Relaxed structures from a DFT study of these cases:
- (dimethylamino)trimethylsilane adsorbed on GaN(0001), with OH on three in four of the top Ga atoms and H2O on the rest
- the reaction SiMe3(NMe2) → SiC5H15N(H)* (in which the surface's O-H bond parts, with what it took from the surface in brackets; SiMe3(NMe2) = (dimethylamino)trimethylsilane) on GaN(0001), with OH on three in four of the top Ga atoms and H2O on the rest
- the reaction O-H* + SiMe3(NMe2) → O-SiMe3* + HNMe2 (SiMe3(NMe2) = (dimethylamino)trimethylsilane) on GaN(0001), with OH on three in four of the top Ga atoms and H2O on the rest

They can include metastable forms and reference structures, such as a clean host or a free molecule. Learned potentials proposed many of the starting structures, and made any amorphous part.

A slab (C5Ga48H39N49O12Si), relaxed in r2SCAN+rVV10 with the first 57 atoms held:
154
Lattice="11.0056 0 0 -5.5028 9.5311 0 0 0 32.5" pbc="T T F"
H 1.828 0.011 6
H -0.904 1.588 6.001
H 1.827 3.166 6.001
H 7.331 3.188 6
H 4.599 4.765 6.001
H 7.33 6.343 6
H 1.828 6.365 6.001
H -0.904 7.942 6.001
H 1.828 9.52 6.001
N 7.339 0.003 7.021
N 4.586 1.588 6.954
N 10.085 1.588 7.021
N 1.836 3.18 7.021
N 7.339 3.174 7.02
N -0.917 4.766 6.954
N 4.582 4.765 7.021
N -3.667 6.357 7.02
N 1.836 6.351 7.021
N -0.921 7.942 7.021
N 4.586 7.942 6.954
N -3.667 9.528 7.02
Ga 3.708 0.068 7.604
Ga 0.917 1.588 7.64
Ga 6.341 1.589 7.604
Ga 3.708 3.109 7.604
Ga -1.795 3.245 7.604
Ga 0.839 4.766 7.604
Ga 6.42 4.765 7.64
Ga -1.795 6.286 7.604
Ga 3.708 6.422 7.604
Ga 0.917 7.942 7.64
Ga 6.342 7.943 7.604
Ga 3.708 9.463 7.604
N 3.668 0 9.56
N 9.171 0 9.56
N 0.917 1.588 9.56
N 6.42 1.588 9.56
N -1.834 3.177 9.56
N 3.668 3.177 9.56
N 0.917 4.766 9.56
N 6.42 4.766 9.56
N -1.834 6.354 9.56
N 3.668 6.354 9.56
N -4.586 7.943 9.56
N 0.917 7.943 9.56
Ga 1.834 0 10.198
Ga 7.337 0 10.198
Ga -0.917 1.588 10.198
Ga 4.586 1.588 10.198
Ga 1.834 3.177 10.198
Ga 7.337 3.177 10.198
Ga -0.917 4.766 10.198
Ga 4.586 4.766 10.198
Ga -3.668 6.354 10.198
Ga 1.834 6.354 10.198
Ga -0.917 7.943 10.198
Ga 4.586 7.943 10.198
N -0.913 1.598 12.13
N 1.842 3.172 12.147
N 7.33 3.164 12.14
N -0.913 4.771 12.137
N 4.588 4.776 12.148
N 7.341 6.34 12.135
N 1.83 6.354 12.147
N 4.58 7.942 12.146
N -0.914 7.95 12.135
N -3.674 9.523 12.132
N 1.83 9.53 12.142
N 4.586 1.596 12.151
Ga 3.663 0.003 12.783
Ga 9.171 0.016 12.773
Ga 0.917 1.578 12.775
Ga 6.416 1.578 12.815
Ga -1.838 3.187 12.778
Ga 3.681 3.189 12.799
Ga 0.915 4.762 12.788
Ga 6.427 4.754 12.798
Ga -1.828 6.361 12.783
Ga 3.659 6.357 12.803
Ga 0.914 7.944 12.8
Ga 6.422 7.926 12.771
N 3.645 0.01 14.715
N 9.187 0.035 14.708
N 0.925 1.569 14.711
N -1.836 3.198 14.705
N 0.919 4.743 14.743
N 6.437 4.74 14.728
N -1.818 6.37 14.719
N 0.91 7.942 14.734
N 6.42 7.907 14.711
N 6.406 1.559 14.781
N 3.684 3.21 14.764
N 3.651 6.372 14.772
Ga 1.838 3.157 15.29
Ga 4.592 7.965 15.285
Ga -0.907 1.629 15.356
Ga 4.562 1.586 15.384
Ga 7.352 3.155 15.395
Ga -0.931 4.776 15.361
Ga 4.616 4.795 15.405
Ga -3.646 6.334 15.363
Ga 1.81 6.351 15.405
Ga -0.928 7.966 15.371
Ga -3.68 9.506 15.357
Ga 1.858 9.506 15.392
O 4.228 1.617 17.219
O -0.711 1.858 17.176
O 1.946 2.802 17.214
O 7.609 2.941 17.204
O -0.935 4.998 17.205
O 4.86 4.963 17.225
O 7.327 6.247 17.204
O 1.63 6.318 17.232
O -1.087 8.251 17.186
O 4.68 8.286 17.203
O 2.208 9.254 17.2
O -3.966 9.397 17.195
H 5.789 5.272 17.33
H 2.813 2.248 17.352
H 0.82 5.806 17.414
H 3.841 8.811 17.391
H 5.539 8.82 17.362
H 4.26 0.694 17.529
H 9.407 2.083 17.51
H 1.159 2.263 17.465
H -2.87 5.781 17.476
H 1.687 8.491 17.496
H -3.344 8.733 17.531
H 6.932 2.359 17.57
H -0.948 4.122 17.613
H -0.873 7.456 17.687
H 4.258 5.552 18.549
H 6.778 4.039 19.08
H 2.191 4.632 19.07
H 2.419 6.975 19.096
H 6.628 7.148 19.192
H 3.54 3.573 19.495
N 3.958 5.639 19.585
H 3.925 7.752 19.626
C 3.024 4.495 19.757
C 3.244 6.925 19.805
H 5.746 3.071 20.135
C 6.377 3.961 20.094
C 6.481 7.029 20.269
Si 5.492 5.5 20.605
H -3.533 6.915 20.717
H 6.034 7.936 20.678
H 7.22 3.798 20.772
H 2.668 4.458 20.787
H 2.875 6.961 20.831
C 4.918 5.406 22.378
H 4.36 4.492 22.588
H 4.306 6.26 22.673
H 5.798 5.401 23.026

A slab (C5Ga48H39N49O12Si), relaxed in r2SCAN+rVV10 with the first 57 atoms held:
154
Lattice="11.0056 0 0 -5.5028 9.5311 0 0 0 32.5" pbc="T T F"
H 1.828 0.011 6
H -0.904 1.588 6.001
H 1.827 3.166 6.001
H 7.331 3.188 6
H 4.599 4.765 6.001
H 7.33 6.343 6
H 1.828 6.365 6.001
H -0.904 7.942 6.001
H 1.828 9.52 6.001
N 7.339 0.003 7.021
N 4.586 1.588 6.954
N 10.085 1.588 7.021
N 1.836 3.18 7.021
N 7.339 3.174 7.02
N -0.917 4.766 6.954
N 4.582 4.765 7.021
N -3.667 6.357 7.02
N 1.836 6.351 7.021
N -0.921 7.942 7.021
N 4.586 7.942 6.954
N -3.667 9.528 7.02
Ga 3.708 0.068 7.604
Ga 0.917 1.588 7.64
Ga 6.341 1.589 7.604
Ga 3.708 3.109 7.604
Ga -1.795 3.245 7.604
Ga 0.839 4.766 7.604
Ga 6.42 4.765 7.64
Ga -1.795 6.286 7.604
Ga 3.708 6.422 7.604
Ga 0.917 7.942 7.64
Ga 6.342 7.943 7.604
Ga 3.708 9.463 7.604
N 3.668 0 9.56
N 9.171 0 9.56
N 0.917 1.588 9.56
N 6.42 1.588 9.56
N -1.834 3.177 9.56
N 3.668 3.177 9.56
N 0.917 4.766 9.56
N 6.42 4.766 9.56
N -1.834 6.354 9.56
N 3.668 6.354 9.56
N -4.586 7.943 9.56
N 0.917 7.943 9.56
Ga 1.834 0 10.198
Ga 7.337 0 10.198
Ga -0.917 1.588 10.198
Ga 4.586 1.588 10.198
Ga 1.834 3.177 10.198
Ga 7.337 3.177 10.198
Ga -0.917 4.766 10.198
Ga 4.586 4.766 10.198
Ga -3.668 6.354 10.198
Ga 1.834 6.354 10.198
Ga -0.917 7.943 10.198
Ga 4.586 7.943 10.198
N -0.913 1.604 12.134
N 1.836 3.172 12.143
N 7.337 3.164 12.145
N -0.917 4.774 12.142
N 4.585 4.77 12.14
N 7.34 6.342 12.133
N 1.828 6.355 12.141
N -0.914 7.941 12.145
N 4.585 7.956 12.137
N -3.667 9.525 12.131
N 1.826 9.526 12.149
N 4.588 1.59 12.152
Ga 9.169 0.023 12.774
Ga 0.918 1.575 12.778
Ga 6.418 1.58 12.819
Ga -1.83 3.192 12.797
Ga 3.672 3.177 12.783
Ga 0.912 4.763 12.789
Ga 6.426 4.755 12.778
Ga -1.836 6.356 12.806
Ga 3.664 6.369 12.764
Ga -4.579 7.931 12.769
Ga 0.913 7.937 12.815
Ga -1.836 9.528 12.791
N 9.182 0.045 14.712
N 0.93 1.567 14.71
N -1.831 3.206 14.737
N 3.674 3.197 14.75
N 6.417 4.739 14.709
N 0.92 4.752 14.734
N -1.851 6.356 14.748
N 3.675 6.389 14.71
N 6.424 7.919 14.703
N -1.845 9.529 14.724
N 6.411 1.564 14.787
N 0.915 7.921 14.766
Ga 1.828 3.163 15.298
Ga 4.597 4.793 15.281
Ga 4.598 7.982 15.267
Ga -0.899 1.629 15.372
Ga 4.563 1.577 15.391
Ga 7.346 3.163 15.385
Ga -0.916 4.78 15.425
Ga 1.846 6.336 15.387
Ga 7.321 6.336 15.382
Ga -0.937 7.945 15.398
Ga -3.67 9.508 15.371
Ga 1.855 9.504 15.399
O 4.249 1.653 17.214
O -0.594 1.842 17.175
O 1.907 2.857 17.215
O 7.541 3.278 17.205
O 4.585 5.07 17.2
O -0.648 5.152 17.194
O 2.177 6.107 17.189
O 6.987 6.216 17.203
O -1.026 8.163 17.218
O 4.669 8.236 17.191
O -3.955 9.369 17.196
O 2.234 9.351 17.197
H 2.734 2.296 17.399
H 1.066 2.368 17.449
H 3.708 5.528 17.417
H 5.395 5.638 17.402
H 5.528 8.746 17.387
H 3.843 8.752 17.429
H 7.416 5.398 17.509
H 4.304 0.757 17.581
H 9.646 2.246 17.606
H 1.402 5.666 17.573
H -0.971 7.28 17.616
H -3.31 8.745 17.562
H 6.827 2.831 17.675
H 1.564 8.833 17.662
H -1.063 4.606 17.889
H 8.218 1.467 19.043
H 0.84 4.224 19.382
H 6.75 4.414 19.393
H -0.467 6.181 19.571
H 0.19 2.657 19.859
N -1.2 4.241 19.9
H -2.2 6.098 19.901
C 8.534 1.556 20.083
C 0.157 3.726 20.077
H 9.507 1.07 20.177
C -1.23 5.679 20.173
C 6.907 4.152 20.44
H 7.829 0.976 20.687
Si 8.55 3.31 20.716
H 6.094 3.483 20.735
H 6.81 5.063 21.035
H 0.543 3.885 21.096
H -1.026 5.919 21.228
C 8.894 3.26 22.561
H -1.181 2.734 22.787
H -2.042 4.262 22.99
H 8.09 2.737 23.085

A slab (C5Ga48H39N49O12Si), relaxed in r2SCAN+rVV10 with the first 57 atoms held:
154
Lattice="11.0056 0 0 -5.5028 9.5311 0 0 0 32.5" pbc="T T F"
H 1.828 0.011 6
H -0.904 1.588 6.001
H 1.827 3.166 6.001
H 7.331 3.188 6
H 4.599 4.765 6.001
H 7.33 6.343 6
H 1.828 6.365 6.001
H -0.904 7.942 6.001
H 1.828 9.52 6.001
N 7.339 0.003 7.021
N 4.586 1.588 6.954
N 10.085 1.588 7.021
N 1.836 3.18 7.021
N 7.339 3.174 7.02
N -0.917 4.766 6.954
N 4.582 4.765 7.021
N -3.667 6.357 7.02
N 1.836 6.351 7.021
N -0.921 7.942 7.021
N 4.586 7.942 6.954
N -3.667 9.528 7.02
Ga 3.708 0.068 7.604
Ga 0.917 1.588 7.64
Ga 6.341 1.589 7.604
Ga 3.708 3.109 7.604
Ga -1.795 3.245 7.604
Ga 0.839 4.766 7.604
Ga 6.42 4.765 7.64
Ga -1.795 6.286 7.604
Ga 3.708 6.422 7.604
Ga 0.917 7.942 7.64
Ga 6.342 7.943 7.604
Ga 3.708 9.463 7.604
N 3.668 0 9.56
N 9.171 0 9.56
N 0.917 1.588 9.56
N 6.42 1.588 9.56
N -1.834 3.177 9.56
N 3.668 3.177 9.56
N 0.917 4.766 9.56
N 6.42 4.766 9.56
N -1.834 6.354 9.56
N 3.668 6.354 9.56
N -4.586 7.943 9.56
N 0.917 7.943 9.56
Ga 1.834 0 10.198
Ga 7.337 0 10.198
Ga -0.917 1.588 10.198
Ga 4.586 1.588 10.198
Ga 1.834 3.177 10.198
Ga 7.337 3.177 10.198
Ga -0.917 4.766 10.198
Ga 4.586 4.766 10.198
Ga -3.668 6.354 10.198
Ga 1.834 6.354 10.198
Ga -0.917 7.943 10.198
Ga 4.586 7.943 10.198
N -0.916 1.591 12.141
N 4.587 1.593 12.144
N 1.832 3.17 12.141
N 7.341 3.168 12.138
N -0.918 4.774 12.141
N 4.585 4.773 12.142
N 7.336 6.346 12.133
N 1.833 6.355 12.142
N -0.911 7.938 12.142
N 4.582 7.961 12.142
N -3.665 9.522 12.134
N 1.827 9.527 12.153
Ga 9.162 0.016 12.805
Ga 0.918 1.571 12.779
Ga 6.417 1.588 12.808
Ga -1.827 3.186 12.791
Ga 3.669 3.179 12.776
Ga 0.913 4.765 12.782
Ga 6.429 4.755 12.775
Ga -1.841 6.357 12.8
Ga 3.669 6.375 12.773
Ga 0.915 7.936 12.813
Ga 6.42 7.932 12.779
Ga -1.828 9.528 12.782
N 0.935 1.559 14.713
N -1.82 3.195 14.727
N 3.667 3.198 14.737
N 6.423 4.737 14.704
N 0.918 4.752 14.727
N -1.859 6.358 14.744
N 3.683 6.394 14.722
N 6.413 7.922 14.713
N -1.822 9.53 14.714
N 9.159 0.035 14.764
N 6.407 1.589 14.761
N 0.918 7.914 14.761
Ga 1.826 3.163 15.295
Ga 4.6 4.786 15.267
Ga 4.588 7.987 15.341
Ga -3.647 9.503 15.349
Ga -0.895 1.618 15.38
Ga 4.571 1.589 15.382
Ga 7.357 3.163 15.376
Ga -0.916 4.78 15.393
Ga 1.851 6.332 15.375
Ga 7.313 6.337 15.39
Ga -0.93 7.939 15.387
Ga 1.816 9.521 15.423
O 4.23 1.708 17.196
O -0.551 1.828 17.177
O 1.886 2.888 17.216
O 7.629 3.314 17.197
O 4.612 5.029 17.189
O -0.691 5.064 17.199
O 2.188 6.035 17.169
O 7.001 6.121 17.209
O -1.017 8.112 17.221
O 4.906 8.138 17.22
O -3.764 9.286 17.181
O 1.783 9.521 17.24
H 5.84 8.524 17.344
H 2.709 2.323 17.402
H 1.033 2.409 17.441
H 7.357 5.243 17.444
H 3.732 5.48 17.396
H 5.43 5.605 17.372
H -2.99 8.774 17.475
H 1.04 8.973 17.531
H 4.353 0.846 17.617
H 9.677 2.187 17.623
H 1.439 5.564 17.565
H -0.973 7.22 17.6
H 7.032 2.752 17.705
H -1.331 4.56 17.713
H 4.379 8.315 18.116
H 8.301 1.248 18.916
H 0.902 0.697 19.092
H 2.442 7.03 19.218
H 4.726 6.291 19.525
N 4.066 8.285 19.69
H 1.992 8.662 19.698
H 6.015 7.468 19.773
C 8.66 1.535 19.908
H 9.088 2.54 19.858
C 2.678 7.842 19.906
C 4.996 7.205 20.058
C 0.669 0.781 20.155
Si 9.916 0.299 20.519
H 0.832 1.82 20.457
H 7.792 1.584 20.57
H 1.38 0.165 20.71
H 2.523 7.496 20.937
H 4.967 6.982 21.132
C 9.714 0.069 22.368
H 3.202 9.279 22.636
H 4.919 8.879 22.781
H 9.893 1.023 22.872

A slab (C5Ga48H39N49O12Si), relaxed in r2SCAN+rVV10 with the first 57 atoms held:
154
Lattice="11.0056 0 0 -5.5028 9.5311 0 0 0 32.5" pbc="T T F"
H 1.828 0.011 6
H -0.904 1.588 6.001
H 1.827 3.166 6.001
H 7.331 3.188 6
H 4.599 4.765 6.001
H 7.33 6.343 6
H 1.828 6.365 6.001
H -0.904 7.942 6.001
H 1.828 9.52 6.001
N 7.339 0.003 7.021
N 4.586 1.588 6.954
N 10.085 1.588 7.021
N 1.836 3.18 7.021
N 7.339 3.174 7.02
N -0.917 4.766 6.954
N 4.582 4.765 7.021
N -3.667 6.357 7.02
N 1.836 6.351 7.021
N -0.921 7.942 7.021
N 4.586 7.942 6.954
N -3.667 9.528 7.02
Ga 3.708 0.068 7.604
Ga 0.917 1.588 7.64
Ga 6.341 1.589 7.604
Ga 3.708 3.109 7.604
Ga -1.795 3.245 7.604
Ga 0.839 4.766 7.604
Ga 6.42 4.765 7.64
Ga -1.795 6.286 7.604
Ga 3.708 6.422 7.604
Ga 0.917 7.942 7.64
Ga 6.342 7.943 7.604
Ga 3.708 9.463 7.604
N 3.668 0 9.56
N 9.171 0 9.56
N 0.917 1.588 9.56
N 6.42 1.588 9.56
N -1.834 3.177 9.56
N 3.668 3.177 9.56
N 0.917 4.766 9.56
N 6.42 4.766 9.56
N -1.834 6.354 9.56
N 3.668 6.354 9.56
N -4.586 7.943 9.56
N 0.917 7.943 9.56
Ga 1.834 0 10.198
Ga 7.337 0 10.198
Ga -0.917 1.588 10.198
Ga 4.586 1.588 10.198
Ga 1.834 3.177 10.198
Ga 7.337 3.177 10.198
Ga -0.917 4.766 10.198
Ga 4.586 4.766 10.198
Ga -3.668 6.354 10.198
Ga 1.834 6.354 10.198
Ga -0.917 7.943 10.198
Ga 4.586 7.943 10.198
N -0.914 1.604 12.134
N 1.836 3.174 12.144
N 7.337 3.163 12.144
N -0.918 4.772 12.145
N 4.586 4.771 12.139
N 7.342 6.343 12.132
N 1.826 6.354 12.143
N -0.913 7.941 12.145
N 4.584 7.956 12.137
N -3.667 9.525 12.13
N 1.827 9.525 12.148
N 4.588 1.589 12.15
Ga 9.169 0.023 12.776
Ga 0.918 1.575 12.777
Ga 6.418 1.579 12.817
Ga -1.833 3.19 12.802
Ga 3.674 3.178 12.781
Ga 0.911 4.764 12.794
Ga 6.427 4.756 12.776
Ga -1.835 6.356 12.806
Ga 3.663 6.368 12.763
Ga -4.579 7.931 12.767
Ga 0.914 7.939 12.816
Ga -1.836 9.527 12.791
N 9.183 0.045 14.714
N 0.93 1.566 14.705
N -1.838 3.202 14.745
N 3.679 3.197 14.747
N 6.419 4.744 14.703
N 0.916 4.752 14.746
N 3.674 6.387 14.708
N 6.423 7.919 14.7
N -1.846 9.528 14.726
N 6.41 1.56 14.781
N -1.848 6.357 14.751
N 0.917 7.924 14.766
Ga 1.833 3.16 15.293
Ga 4.601 4.794 15.281
Ga 4.598 7.979 15.265
Ga -0.9 1.63 15.374
Ga 4.566 1.576 15.387
Ga 7.336 3.163 15.39
Ga -0.925 4.779 15.428
Ga 1.846 6.338 15.388
Ga 7.323 6.337 15.378
Ga -0.934 7.946 15.399
Ga -3.672 9.508 15.37
Ga 1.857 9.507 15.404
O 4.261 1.653 17.212
O -0.518 1.834 17.163
O 1.914 2.846 17.203
O 7.433 3.263 17.21
O -0.799 5.12 17.225
O 4.623 5.08 17.198
O 2.209 6.158 17.186
O 6.978 6.246 17.199
O -1.009 8.145 17.221
O 4.662 8.236 17.189
O -3.948 9.363 17.195
O 2.246 9.359 17.202
H 1.066 2.342 17.414
H 2.745 2.293 17.391
H 3.77 5.561 17.427
H 5.458 5.632 17.383
H 3.828 8.75 17.417
H 5.517 8.747 17.387
H 7.466 5.481 17.546
H 4.309 0.757 17.582
H 6.676 2.827 17.622
H -0.994 7.266 17.629
H -3.318 8.722 17.556
H -1.217 2.203 17.724
H 1.453 5.777 17.653
H 1.585 8.829 17.665
H -0.956 4.364 17.809
H 1.522 4.332 19.104
H 7.99 1.839 19.261
H 0.931 1.199 19.369
H 7.862 4.239 19.398
H 9.447 0.998 19.778
N -1.44 3.103 19.856
C 8.808 1.856 19.986
H -1.775 5.184 19.994
H 0.542 5.498 20.013
C -2.318 4.245 20.114
C 1.112 4.569 20.087
C 0.988 1.525 20.411
H 2.046 1.639 20.664
Si 0.095 3.136 20.717
H 1.955 4.754 20.758
H 0.592 0.719 21.032
H 8.374 1.731 20.991
H 8.258 4.222 21.127
C -0.192 3.348 22.557
H -0.626 4.323 22.792
H -0.864 2.581 22.951
H 0.75 3.27 23.106

A slab (C5Ga48H39N49O12Si), relaxed in r2SCAN+rVV10 with the first 57 atoms held:
154
Lattice="11.0056 0 0 -5.5028 9.5311 0 0 0 32.5" pbc="T T F"
H 1.828 0.011 6
H -0.904 1.588 6.001
H 1.827 3.166 6.001
H 7.331 3.188 6
H 4.599 4.765 6.001
H 7.33 6.343 6
H 1.828 6.365 6.001
H -0.904 7.942 6.001
H 1.828 9.52 6.001
N 7.339 0.003 7.021
N 4.586 1.588 6.954
N 10.085 1.588 7.021
N 1.836 3.18 7.021
N 7.339 3.174 7.02
N -0.917 4.766 6.954
N 4.582 4.765 7.021
N -3.667 6.357 7.02
N 1.836 6.351 7.021
N -0.921 7.942 7.021
N 4.586 7.942 6.954
N -3.667 9.528 7.02
Ga 3.708 0.068 7.604
Ga 0.917 1.588 7.64
Ga 6.341 1.589 7.604
Ga 3.708 3.109 7.604
Ga -1.795 3.245 7.604
Ga 0.839 4.766 7.604
Ga 6.42 4.765 7.64
Ga -1.795 6.286 7.604
Ga 3.708 6.422 7.604
Ga 0.917 7.942 7.64
Ga 6.342 7.943 7.604
Ga 3.708 9.463 7.604
N 3.668 0 9.56
N 9.171 0 9.56
N 0.917 1.588 9.56
N 6.42 1.588 9.56
N -1.834 3.177 9.56
N 3.668 3.177 9.56
N 0.917 4.766 9.56
N 6.42 4.766 9.56
N -1.834 6.354 9.56
N 3.668 6.354 9.56
N -4.586 7.943 9.56
N 0.917 7.943 9.56
Ga 1.834 0 10.198
Ga 7.337 0 10.198
Ga -0.917 1.588 10.198
Ga 4.586 1.588 10.198
Ga 1.834 3.177 10.198
Ga 7.337 3.177 10.198
Ga -0.917 4.766 10.198
Ga 4.586 4.766 10.198
Ga -3.668 6.354 10.198
Ga 1.834 6.354 10.198
Ga -0.917 7.943 10.198
Ga 4.586 7.943 10.198
N -0.914 1.602 12.132
N 1.835 3.173 12.142
N 7.334 3.161 12.143
N -0.918 4.772 12.142
N 4.586 4.77 12.14
N 7.341 6.342 12.131
N 1.826 6.36 12.146
N -0.91 7.941 12.148
N 4.586 7.954 12.134
N -3.668 9.527 12.13
N 4.59 1.591 12.152
N 1.824 9.524 12.151
Ga 9.168 0.02 12.771
Ga 0.916 1.577 12.778
Ga 6.421 1.578 12.825
Ga -1.835 3.189 12.795
Ga 3.672 3.178 12.78
Ga 0.913 4.764 12.787
Ga 6.428 4.754 12.777
Ga -1.835 6.357 12.802
Ga 3.664 6.369 12.764
Ga -4.577 7.932 12.765
Ga 0.914 7.941 12.833
Ga -1.836 9.529 12.786
N 3.656 0.002 14.716
N 9.181 0.036 14.7
N 0.925 1.572 14.712
N -1.839 3.199 14.732
N 3.671 3.199 14.746
N 6.422 4.74 14.706
N 0.919 4.753 14.734
N -1.849 6.357 14.744
N 3.676 6.387 14.709
N 6.432 7.919 14.696
N 6.413 1.563 14.796
N 0.916 7.927 14.801
Ga 1.826 3.164 15.299
Ga 4.602 4.793 15.275
Ga 4.605 7.979 15.26
Ga -0.908 1.619 15.366
Ga 4.561 1.579 15.375
Ga 7.347 3.166 15.401
Ga -0.923 4.777 15.4
Ga 1.851 6.332 15.396
Ga 7.325 6.337 15.38
Ga -0.947 7.949 15.402
Ga -3.672 9.512 15.368
Ga 1.865 9.513 15.436
O 4.237 1.652 17.199
O -0.628 1.87 17.169
O 1.921 2.851 17.223
O 7.493 3.268 17.228
O 4.644 5.042 17.195
O -0.771 5.088 17.202
O 2.22 6.041 17.18
O 6.975 6.232 17.2
O -1.169 8.173 17.21
O 4.681 8.238 17.17
O -3.939 9.387 17.194
O 2.417 9.437 17.185
H 2.769 2.304 17.384
H 3.772 5.493 17.426
H 5.466 5.617 17.379
H 5.544 8.733 17.37
H 3.839 8.791 17.365
H 1.118 2.329 17.479
H 7.469 5.47 17.543
H -3.276 8.768 17.54
H 4.256 0.748 17.553
H 9.528 1.924 17.629
H 1.472 5.595 17.603
H 6.683 2.967 17.657
H -0.951 4.286 17.705
H -1.105 7.317 17.655
H 1.843 9.327 17.977
H 0.311 6.708 19.092
H 3.451 7.152 19.156
H 5.607 1.447 19.32
H 7.954 1.778 19.367
H -0.6 9.419 19.739
H 9.043 0.5 19.916
N 1.5 9.498 19.855
C 5.691 0.595 20
C 8.062 0.952 20.077
C 0.335 6.816 20.178
C 3.362 7.248 20.239
H -0.651 7.15 20.507
H 0.501 5.822 20.603
H 4.204 7.84 20.603
H 3.459 6.248 20.67
Si 1.707 7.964 20.7
H 5.51 0.967 21.02
H 8.038 1.377 21.092
C 1.626 8.231 22.555
H 0.67 8.66 22.862
H 2.419 8.899 22.902
H 1.744 7.282 23.085

A slab (C5Ga48H39N49O12Si), relaxed in r2SCAN+rVV10 with the first 57 atoms held:
154
Lattice="11.0056 0 0 -5.5028 9.5311 0 0 0 32.5" pbc="T T F"
H 1.828 0.011 6
H -0.904 1.588 6.001
H 1.827 3.166 6.001
H 7.331 3.188 6
H 4.599 4.765 6.001
H 7.33 6.343 6
H 1.828 6.365 6.001
H -0.904 7.942 6.001
H 1.828 9.52 6.001
N 7.339 0.003 7.021
N 4.586 1.588 6.954
N 10.085 1.588 7.021
N 1.836 3.18 7.021
N 7.339 3.174 7.02
N -0.917 4.766 6.954
N 4.582 4.765 7.021
N -3.667 6.357 7.02
N 1.836 6.351 7.021
N -0.921 7.942 7.021
N 4.586 7.942 6.954
N -3.667 9.528 7.02
Ga 3.708 0.068 7.604
Ga 0.917 1.588 7.64
Ga 6.341 1.589 7.604
Ga 3.708 3.109 7.604
Ga -1.795 3.245 7.604
Ga 0.839 4.766 7.604
Ga 6.42 4.765 7.64
Ga -1.795 6.286 7.604
Ga 3.708 6.422 7.604
Ga 0.917 7.942 7.64
Ga 6.342 7.943 7.604
Ga 3.708 9.463 7.604
N 3.668 0 9.56
N 9.171 0 9.56
N 0.917 1.588 9.56
N 6.42 1.588 9.56
N -1.834 3.177 9.56
N 3.668 3.177 9.56
N 0.917 4.766 9.56
N 6.42 4.766 9.56
N -1.834 6.354 9.56
N 3.668 6.354 9.56
N -4.586 7.943 9.56
N 0.917 7.943 9.56
Ga 1.834 0 10.198
Ga 7.337 0 10.198
Ga -0.917 1.588 10.198
Ga 4.586 1.588 10.198
Ga 1.834 3.177 10.198
Ga 7.337 3.177 10.198
Ga -0.917 4.766 10.198
Ga 4.586 4.766 10.198
Ga -3.668 6.354 10.198
Ga 1.834 6.354 10.198
Ga -0.917 7.943 10.198
Ga 4.586 7.943 10.198
N -0.916 1.592 12.141
N 4.587 1.593 12.143
N 1.831 3.17 12.142
N 7.343 3.168 12.138
N -0.917 4.774 12.142
N 4.586 4.772 12.142
N 7.336 6.345 12.133
N 1.833 6.354 12.141
N -0.912 7.938 12.141
N 4.583 7.961 12.142
N -3.666 9.523 12.133
N 1.827 9.526 12.152
Ga 9.163 0.016 12.803
Ga 0.916 1.572 12.781
Ga 6.417 1.589 12.805
Ga -1.826 3.186 12.794
Ga 3.669 3.178 12.775
Ga 0.913 4.765 12.785
Ga 6.43 4.755 12.776
Ga -1.841 6.357 12.802
Ga 3.669 6.374 12.772
Ga 0.915 7.934 12.811
Ga 6.421 7.932 12.779
Ga -1.83 9.528 12.781
N 3.679 0 14.712
N 0.93 1.56 14.717
N -1.818 3.195 14.732
N 3.666 3.197 14.737
N 6.424 4.737 14.705
N 0.921 4.753 14.731
N -1.858 6.357 14.746
N 3.683 6.392 14.72
N 6.417 7.922 14.712
N 9.16 0.035 14.761
N 6.407 1.591 14.756
N 0.916 7.909 14.757
Ga 1.825 3.162 15.298
Ga 4.6 4.784 15.265
Ga 4.589 7.984 15.334
Ga -0.897 1.616 15.392
Ga 4.572 1.588 15.378
Ga 7.357 3.163 15.378
Ga -0.914 4.781 15.398
Ga 1.854 6.332 15.382
Ga 7.313 6.338 15.393
Ga -0.931 7.941 15.383
Ga -3.649 9.506 15.35
Ga 1.817 9.52 15.41
O 4.242 1.698 17.198
O -0.571 1.822 17.194
O 1.904 2.872 17.219
O 7.623 3.302 17.201
O 4.617 5.016 17.186
O -0.674 5.079 17.199
O 2.208 6.04 17.176
O 7.008 6.118 17.214
O -1.025 8.148 17.216
O 4.914 8.133 17.203
O -3.771 9.309 17.187
O 1.78 9.511 17.221
H 5.837 8.548 17.328
H 2.738 2.312 17.393
H 7.372 5.243 17.448
H 3.741 5.474 17.398
H 5.436 5.588 17.37
H 1.066 2.382 17.456
H -3.003 8.786 17.475
H 0.981 9.047 17.512
H 4.336 0.82 17.595
H 9.648 2.183 17.624
H 1.463 5.569 17.579
H -0.952 7.271 17.623
H 6.997 2.764 17.7
H -1.285 4.559 17.732
H 4.391 8.25 18.111
H 8.155 1.252 18.914
H 1.48 7.509 18.892
H 5.323 6.466 19.423
H -4.687 8.558 19.533
H -0.136 0.504 19.641
H 3.585 6.245 19.701
N 4.243 8.249 19.696
C 1.325 7.863 19.913
H 0.397 8.441 19.932
C 8.129 1.167 20
C 4.462 6.825 19.992
C 5.457 9.018 20.023
H 7.172 1.567 20.344
H 8.922 1.774 20.441
Si 2.768 8.905 20.466
H 1.184 6.993 20.558
H 4.668 6.647 21.055
H 5.656 9.043 21.101
C 2.942 8.766 22.328
H 3.077 7.733 22.657
H 3.773 9.357 22.717
H 2.03 9.138 22.803
